Relaxed structures from a DFT study of the aqueous equilibrium [Al(HO2)2(H2O)4]⁺ + HO2⁻ ⇌ [Al(HO2)3(H2O)3] + H2O; ligand, in any protonation state: peroxide

They can include metastable forms and fragments. Learned potentials proposed many of the starting structures.

A dissolved species (1 Al, 7 H and 8 O atoms, singlet), relaxed in B3LYP-D4 in a continuum of water:
16
pbc="F F F"
Al 0.155 0.083 -0.089
O -2.234 -1.3 0.037
O -0.904 -1.314 -0.551
O 1.119 1.534 -2.238
O 0.192 1.575 -1.118
O 0.755 0.532 2.569
O 1.273 -0.033 1.334
O 1.565 -0.741 -1.13
O -1.237 0.932 0.949
H -0.887 0.976 1.87
H 1.468 -1.65 -1.459
H 0.52 1.563 -3.005
H -2.203 -2.062 0.642
H 0.699 -0.25 3.148
H -1.993 0.3 0.946
H 1.712 -0.144 -1.904

A dissolved species (1 Al, 9 H and 9 O atoms, singlet), relaxed in B3LYP-D4 in a continuum of water:
19
pbc="F F F"
Al -0.303 -0.127 -0.013
O -0.239 -2.875 -0.349
O -1.169 -1.767 -0.18
O -0.897 0.64 -1.61
O 0.144 0.738 -2.629
O -1.772 0.482 0.928
O -1.805 1.934 1.052
O 1.317 -0.795 -0.863
O 0.565 -0.824 1.684
O 0.696 1.571 0.337
H 1.402 1.579 1.003
H 1.175 -1.765 -0.944
H 0.101 -0.584 2.503
H 0.452 1.657 -2.538
H -2.368 2.204 0.304
H -0.015 2.168 0.671
H -0.073 -3.165 0.566
H 1.281 -0.407 -1.771
H 1.509 -0.663 1.849

A dissolved species (1 Al, 7 H and 8 O atoms, singlet), relaxed in B3LYP-D4 in a continuum of water:
16
pbc="F F F"
Al -0.166 -0.035 0.03
O -2.558 -1.408 0.228
O -1.208 -1.48 -0.306
O 0.729 1.405 -2.153
O -0.237 1.406 -1.066
O 2.162 -0.618 1.393
O 0.848 -0.012 1.533
O 1.214 -0.893 -1.016
O -1.56 0.803 1.083
H -2.348 0.211 1
H 1.465 -0.245 -1.714
H 1.323 2.136 -1.905
H -2.563 -2.131 0.881
H 2.756 0.141 1.534
H -1.841 1.712 0.885
H 1.984 -0.992 -0.409

A dissolved species (1 Al, 9 H and 9 O atoms, singlet), relaxed in B3LYP-D4 in a continuum of water:
19
pbc="F F F"
Al 0.283 -0.263 -0.009
O -1.305 -0.304 -1.035
O -1.436 0.768 -2.012
O 1.18 -1.44 -1.114
O 0.26 -2.314 -1.844
O 1.802 -0.23 1.054
O 1.926 0.986 1.855
O 0.855 1.343 -0.999
O -0.604 0.86 1.349
O -0.534 -1.8 0.966
H -0.578 -2.625 0.45
H -0.549 -1.749 -1.885
H 1.077 2.142 -0.493
H -1.195 1.568 1.045
H -2.206 1.262 -1.679
H 2.225 0.634 2.711
H 0.085 1.562 -1.58
H 0.129 1.277 1.86
H -1.414 -1.677 1.36

A dissolved species (1 Al, 9 H and 9 O atoms, singlet), relaxed in B3LYP-D4 in a continuum of water:
19
pbc="F F F"
Al 0.023 -0.108 0.119
O -0.511 2.759 0.752
O -1.018 1.459 1.129
O 2.426 1.285 0.201
O 1.147 1.26 -0.497
O -2.393 -1.483 -0.281
O -1.297 -1.279 0.66
O -1.11 0.447 -1.377
O 0.993 -0.37 1.615
O 0.895 -1.453 -1.029
H 0.271 2.447 0.188
H -0.824 1.409 2.085
H 2.228 0.665 0.954
H -2.202 -2.365 -0.646
H -0.721 0.456 -2.266
H -1.852 -0.209 -1.377
H 1.259 -1.276 1.815
H 0.885 -2.376 -0.722
H 1.803 -1.267 -1.323

A dissolved species (1 Al, 7 H and 8 O atoms, singlet), relaxed in B3LYP-D4 in a continuum of water:
16
pbc="F F F"
Al -0.142 0.056 -0.351
O -1.47 1.127 -0.952
O -1.86 2.205 -0.056
O 1.622 0.466 -0.323
O 2.129 1.035 0.92
O -0.034 -0.63 -2.054
O 0.433 -2.01 -2.068
O -0.547 -1.672 0.306
O -0.389 0.703 1.463
H -2.825 2.086 -0.002
H 2.718 0.331 1.245
H 1.399 -1.917 -2.151
H -0.341 -1.954 1.213
H -0.198 -2.337 -0.332
H 0.495 1.029 1.753
H -0.99 1.481 1.39

A dissolved species (1 Al, 9 H and 9 O atoms, singlet), relaxed in B3LYP-D4 in a continuum of water:
19
pbc="F F F"
Al 0.333 -0.133 -0.247
O -0.902 1.178 -0.777
O -2.135 1.188 -0.003
O 0.805 -0.342 -2.028
O -0.386 -0.386 -2.878
O 1.59 -1.362 0.358
O 2.543 -0.82 1.317
O 1.667 1.277 0.084
O -0.948 -1.643 -0.509
O -0.388 0.08 1.576
H -2.293 2.141 0.117
H -0.921 0.344 -2.49
H 2.121 -0.998 2.176
H 2.299 0.886 0.733
H 1.355 2.121 0.448
H -1.186 -1.662 -1.458
H -1.784 -1.647 -0.014
H -0.493 -0.712 2.128
H -1.278 0.489 1.467

A dissolved species with 12 outer waters (1 Al, 33 H and 21 O atoms, singlet), relaxed in B3LYP-D4 in a continuum of water:
55
pbc="F F F"
Al -0.536 0.722 0.007
O -1.849 2.05 -0.198
O -3.129 1.748 0.407
O -0.257 0.701 -1.867
O -1.345 1.257 -2.661
O 0.817 -0.552 0.125
O 2.001 -0.095 0.828
O 0.777 2.16 0.241
O -1.892 -0.674 -0.089
O -0.816 0.653 1.927
H -3.015 2.13 1.306
H -1.855 1.727 -1.957
H 1.836 -0.396 1.755
H 1.574 1.727 0.613
H 0.537 2.927 0.829
H -1.974 -1.383 -0.791
H -2.775 -0.292 0.066
H -0.244 0.099 2.508
H -1.225 1.404 2.429
O 2.639 -4.172 -0.016
H 3.491 -4.037 0.425
H 2.673 -3.595 -0.827
O -2.058 -2.735 -1.737
H -2.9 -2.901 -2.187
H -1.946 -3.462 -1.065
O -1.635 4.691 -0.515
H -2.504 5.091 -0.363
H -1.78 3.706 -0.447
O 2.077 1.533 -2.846
H 1.183 1.281 -2.477
H 2.205 2.457 -2.586
O -2.087 2.814 2.803
H -1.404 3.486 2.566
H -2.378 3.013 3.705
O 3.723 -0.149 -1.384
H 3.186 0.484 -1.919
H 3.275 -0.153 -0.513
O -1.519 -4.496 0.214
H -0.804 -3.946 0.636
H -2.221 -4.556 0.88
O 0.902 -1.074 3.132
H 1.205 -1.244 4.036
H 0.762 -1.949 2.696
O 2.677 -2.588 -2.225
H 3.104 -1.739 -1.958
H 1.764 -2.321 -2.497
O 0.49 -2.98 1.206
H 0.517 -2.108 0.724
H 1.29 -3.452 0.867
O 0.19 -1.707 -3.027
H -0.567 -2.216 -2.667
H 0.069 -0.814 -2.611
O -0.103 4.282 1.648
H -0.627 4.655 0.89
H 0.481 4.989 1.962

A dissolved species with 12 outer waters (1 Al, 33 H and 21 O atoms, singlet), relaxed in B3LYP-D4 in a continuum of water:
55
pbc="F F F"
Al 0.574 0.695 -0.242
O 0.021 3.661 -0.245
O -0.644 2.425 0.101
O 2.933 2.07 0.31
O 1.901 1.972 -0.714
O -1.788 -0.722 -0.875
O -0.933 -0.285 0.214
O -0.096 0.852 -2.059
O 1.098 0.753 1.51
O 1.663 -0.796 -0.774
H 0.924 3.285 -0.478
H -0.767 2.513 1.112
H 2.462 1.605 1.065
H -1.557 -1.697 -0.939
H 0.487 0.54 -2.822
H -0.893 0.267 -2.05
H 1.207 -0.099 1.968
H 1.546 -1.667 -0.302
H 2.642 -0.617 -0.839
O 1.462 0.137 -4.037
H 1.121 0.467 -4.882
H 2.217 0.738 -3.801
O 0.955 -1.83 2.89
H -0.033 -1.729 2.925
H 1.231 -2.151 3.761
O 4.249 -0.067 -0.869
H 4.298 0.318 -1.764
H 3.997 0.712 -0.321
O -2.69 0.929 3.692
H -3.523 1.134 3.24
H -2.388 0.07 3.297
O 1.243 -3.072 0.539
H 1.196 -2.743 1.477
H 1.924 -3.761 0.518
O -0.609 2.438 2.673
H -1.373 1.941 3.056
H 0.08 1.749 2.468
O -3.71 -3.016 1.814
H -3.387 -3.73 1.243
H -4.018 -2.311 1.191
O -4.307 -0.852 0.235
H -4.953 -0.951 -0.48
H -3.435 -0.748 -0.216
O 3.343 1.723 -2.962
H 2.798 1.91 -2.148
H 3.562 2.586 -3.344
O -1.132 -3.291 -0.828
H -0.929 -3.675 -1.695
H -0.275 -3.298 -0.336
O -0.91 3.475 -2.949
H -0.701 2.531 -2.814
H -0.671 3.849 -2.079
O -1.658 -1.304 2.548
H -1.427 -0.928 1.651
H -2.328 -2.003 2.366
